Relaxed structures: Fm-3m RbH(100) on P42/mnm MgF2(100)

3 cells of RbH(100) on 4 of MgF2(100), with [001] along [001]; the film is strained by +2.6% and +1.6% in the plane and −0.3% along its normal. The learned potential PET-MAD placed the film on the substrate, for up to three pairs of terminations. DFT then relaxed up to 6 Å on each side of the interface, with the rest of the substrate held and the rest of the film rigid, and the same atoms of each slab alone.

The interface (64 F, 21 H, 32 Mg and 21 Rb atoms), relaxed in r2SCAN+rVV10:
138
Lattice="-6.0533 0 0 -3.0267 -9.1727 0 0 0 51.84" pbc="T T F"
F -6.054 -7.535 6.566
F -3.028 -7.535 6.566
F -6.054 -2.948 6.566
F -3.028 -2.948 6.566
Mg -7.567 -6.936 7.548
Mg -4.541 -6.936 7.548
Mg -4.541 -2.35 7.548
Mg -1.514 -2.35 7.548
F -6.054 -5.865 8.395
F -3.027 -5.865 8.395
F -6.054 -1.279 8.395
F -3.027 -1.279 8.395
F -7.567 -8.22 9.008
F -4.541 -8.22 9.008
F -4.541 -3.634 9.008
F -1.514 -3.634 9.008
Mg -6.054 -9.17 9.886
Mg -3.027 -9.17 9.886
Mg -6.054 -4.583 9.886
Mg -3.027 -4.583 9.886
F -7.567 -5.513 10.774
F -4.54 -5.513 10.774
F -4.54 -0.927 10.774
F -1.514 -0.927 10.774
F -6.053 -7.798 11.295
F -3.027 -7.798 11.295
F -6.053 -3.212 11.295
F -3.027 -3.212 11.295
Mg -7.567 -6.88 12.196
Mg -4.54 -6.88 12.196
Mg -4.54 -2.293 12.196
Mg -1.513 -2.293 12.196
F -6.053 -5.975 13.101
F -3.027 -5.975 13.101
F -6.053 -1.388 13.101
F -3.027 -1.388 13.101
F -7.567 -8.268 13.584
F -4.54 -8.268 13.584
F -4.54 -3.682 13.584
F -1.513 -3.682 13.584
Mg -6.053 -4.586 14.489
Mg -3.027 -4.586 14.489
Mg -3.027 0 14.489
Mg 0 0 14.489
F -7.567 -5.491 15.394
F -4.54 -5.491 15.394
F -4.54 -0.905 15.394
F -1.513 -0.905 15.394
F -6.053 -7.784 15.877
F -3.027 -7.784 15.877
F -6.053 -3.198 15.877
F -3.027 -3.198 15.877
Mg -7.567 -6.88 16.782
Mg -4.54 -6.88 16.782
Mg -4.54 -2.293 16.782
Mg -1.513 -2.293 16.782
F -6.053 -5.975 17.687
F -3.027 -5.975 17.687
F -6.053 -1.388 17.687
F -3.027 -1.388 17.687
F -7.567 -8.268 18.171
F -4.54 -8.268 18.171
F -4.54 -3.682 18.171
F -1.513 -3.682 18.171
Mg -6.053 -4.586 19.075
Mg -3.027 -4.586 19.075
Mg -3.027 0 19.075
Mg 0 0 19.075
F -7.571 -5.484 19.959
F -4.535 -5.484 19.959
F -4.542 -0.921 20.016
F -1.511 -0.921 20.015
F -6.053 -7.778 20.458
F -3.027 -7.769 20.454
F -6.053 -3.228 20.53
F -3.027 -3.217 20.526
Mg -7.595 -6.835 21.355
Mg -4.511 -6.835 21.355
Mg -4.537 -2.32 21.438
Mg -1.516 -2.32 21.438
F -6.053 -5.963 22.184
F -3.026 -5.898 22.311
F -6.053 -1.379 22.348
F -3.026 -1.375 22.364
F -7.579 -8.19 22.75
F -4.526 -8.19 22.75
F -4.579 -3.608 22.936
F -1.474 -3.608 22.936
Mg -6.053 -4.757 23.628
Mg -3.026 -9.159 23.666
Mg -6.053 -9.098 23.659
Mg -3.026 -4.497 24.028
F -7.494 -5.486 24.665
F -4.612 -5.486 24.665
F -4.532 -0.305 24.805
F -1.52 -0.305 24.805
H -3.027 -3.411 25.588
Rb -3.024 -7.319 26.837
Rb -6.05 -4.088 26.997
Rb -3.025 -0.907 27.153
H -6.051 -7.068 27.379
H -6.052 -1.143 27.523
H -3.025 -6.886 30.117
H -6.051 -3.976 30.12
Rb -6.051 -7.04 30.166
Rb -6.051 -0.844 30.226
Rb -3.025 -3.925 30.275
H -3.025 -0.963 30.255
H -6.051 -6.984 33.164
Rb -3.025 -6.984 33.164
Rb -6.051 -3.927 33.164
H -3.025 -3.927 33.164
H -6.051 -0.869 33.164
Rb -3.025 -0.869 33.164
Rb -6.051 -6.984 36.136
H -3.025 -6.984 36.136
H -6.051 -3.927 36.136
Rb -3.025 -3.927 36.136
Rb -6.051 -0.869 36.136
H -3.025 -0.869 36.136
H -6.051 -6.984 39.107
Rb -3.025 -6.984 39.107
Rb -6.051 -3.927 39.107
H -3.025 -3.927 39.107
H -6.051 -0.869 39.107
Rb -3.025 -0.869 39.107
Rb -6.041 -6.976 42.077
H -3.027 -6.986 42.093
H -6.054 -3.929 42.093
Rb -3.014 -3.919 42.077
Rb -6.041 -0.861 42.077
H -3.027 -0.871 42.093
H -6.058 -6.994 44.977
Rb -3.026 -6.987 45.047
Rb -6.053 -3.929 45.047
H -3.032 -3.937 44.977
H -6.058 -0.879 44.977
Rb -3.026 -0.872 45.047

The slab of P42/mnm MgF2(100) alone (64 F and 32 Mg atoms), relaxed in r2SCAN+rVV10:
96
Lattice="-6.0533 0 0 -3.0267 -9.1727 0 0 0 32" pbc="T T F"
F -6.054 -7.535 6.929
F -3.028 -7.535 6.929
F -6.054 -2.948 6.929
F -3.028 -2.948 6.929
Mg -7.567 -6.936 7.911
Mg -4.541 -6.936 7.911
Mg -4.541 -2.35 7.911
Mg -1.514 -2.35 7.911
F -6.054 -5.865 8.758
F -3.027 -5.865 8.758
F -6.054 -1.279 8.758
F -3.027 -1.279 8.758
F -7.567 -8.22 9.371
F -4.541 -8.22 9.371
F -4.541 -3.634 9.371
F -1.514 -3.634 9.371
Mg -6.054 -9.17 10.249
Mg -3.027 -9.17 10.249
Mg -6.054 -4.583 10.249
Mg -3.027 -4.583 10.249
F -7.567 -5.513 11.137
F -4.54 -5.513 11.137
F -4.54 -0.927 11.137
F -1.514 -0.927 11.137
F -6.053 -7.798 11.658
F -3.027 -7.798 11.658
F -6.053 -3.212 11.658
F -3.027 -3.212 11.658
Mg -7.567 -6.88 12.559
Mg -4.54 -6.88 12.559
Mg -4.54 -2.293 12.559
Mg -1.513 -2.293 12.559
F -6.053 -5.975 13.464
F -3.027 -5.975 13.464
F -6.053 -1.388 13.464
F -3.027 -1.388 13.464
F -7.567 -8.268 13.947
F -4.54 -8.268 13.947
F -4.54 -3.682 13.947
F -1.513 -3.682 13.947
Mg -6.053 -4.586 14.852
Mg -3.027 -4.586 14.852
Mg -3.027 0 14.852
Mg 0 0 14.852
F -7.567 -5.491 15.757
F -4.54 -5.491 15.757
F -4.54 -0.905 15.757
F -1.513 -0.905 15.757
F -6.053 -7.784 16.24
F -3.027 -7.784 16.24
F -6.053 -3.198 16.24
F -3.027 -3.198 16.24
Mg -7.567 -6.88 17.145
Mg -4.54 -6.88 17.145
Mg -4.54 -2.293 17.145
Mg -1.513 -2.293 17.145
F -6.053 -5.975 18.05
F -3.027 -5.975 18.05
F -6.053 -1.388 18.05
F -3.027 -1.388 18.05
F -7.567 -8.268 18.534
F -4.54 -8.268 18.534
F -4.54 -3.682 18.534
F -1.513 -3.682 18.534
Mg -6.053 -4.586 19.438
Mg -3.027 -4.586 19.438
Mg -3.027 0 19.438
Mg 0 0 19.438
F -7.567 -5.51 20.333
F -4.54 -5.509 20.333
F -4.54 -0.923 20.333
F -1.513 -0.923 20.333
F -6.053 -7.805 20.863
F -3.027 -7.805 20.863
F -6.053 -3.218 20.863
F -3.027 -3.218 20.863
Mg -7.567 -6.874 21.756
Mg -4.54 -6.874 21.756
Mg -4.54 -2.288 21.756
Mg -1.513 -2.288 21.756
F -6.053 -5.922 22.625
F -3.027 -5.922 22.625
F -6.053 -1.335 22.624
F -3.027 -1.335 22.624
F -7.567 -8.156 23.242
F -4.54 -8.156 23.242
F -4.54 -3.569 23.242
F -1.513 -3.57 23.242
Mg -6.053 -4.642 24.088
Mg -3.027 -4.642 24.088
Mg -6.054 -0.056 24.088
Mg -3.027 -0.056 24.088
F -7.567 -5.26 25.048
F -4.54 -5.26 25.048
F -4.54 -0.675 25.048
F -1.514 -0.675 25.048

The strained slab of Fm-3m RbH(100) alone (21 H and 21 Rb atoms), relaxed in r2SCAN+rVV10:
42
Lattice="-6.0533 0 0 -3.0267 -9.1727 0 0 0 32" pbc="T T F"
Rb -3.037 -6.885 7.092
Rb -6.063 -3.829 7.091
Rb -3.04 -0.773 7.09
H -6.067 -6.899 7.161
H -3.038 -3.841 7.164
H -6.061 -0.785 7.162
H -3.035 -6.883 10.049
Rb -6.052 -6.874 10.069
H -6.063 -3.826 10.053
Rb -3.029 -3.819 10.069
Rb -6.065 -0.77 10.064
H -3.035 -0.769 10.052
H -6.048 -6.864 13.027
Rb -3.021 -6.864 13.027
Rb -6.048 -3.807 13.027
H -3.021 -3.807 13.027
H -6.048 -0.749 13.027
Rb -3.021 -0.749 13.027
Rb -6.048 -6.864 15.999
H -3.021 -6.864 15.999
H -6.048 -3.807 15.999
Rb -3.021 -3.807 15.999
Rb -6.048 -0.749 15.999
H -3.021 -0.749 15.999
H -6.048 -6.864 18.971
Rb -3.021 -6.864 18.971
Rb -6.048 -3.807 18.971
H -3.021 -3.807 18.971
H -6.048 -0.749 18.971
Rb -3.021 -0.749 18.971
Rb -6.037 -6.856 21.941
Rb -3.011 -3.798 21.941
Rb -6.037 -0.741 21.941
H -3.023 -6.866 21.956
H -6.05 -3.808 21.956
H -3.023 -0.751 21.956
H -6.055 -6.874 24.84
H -3.028 -3.817 24.84
H -6.055 -0.759 24.84
Rb -3.023 -6.867 24.91
Rb -6.049 -3.809 24.91
Rb -3.023 -0.751 24.91
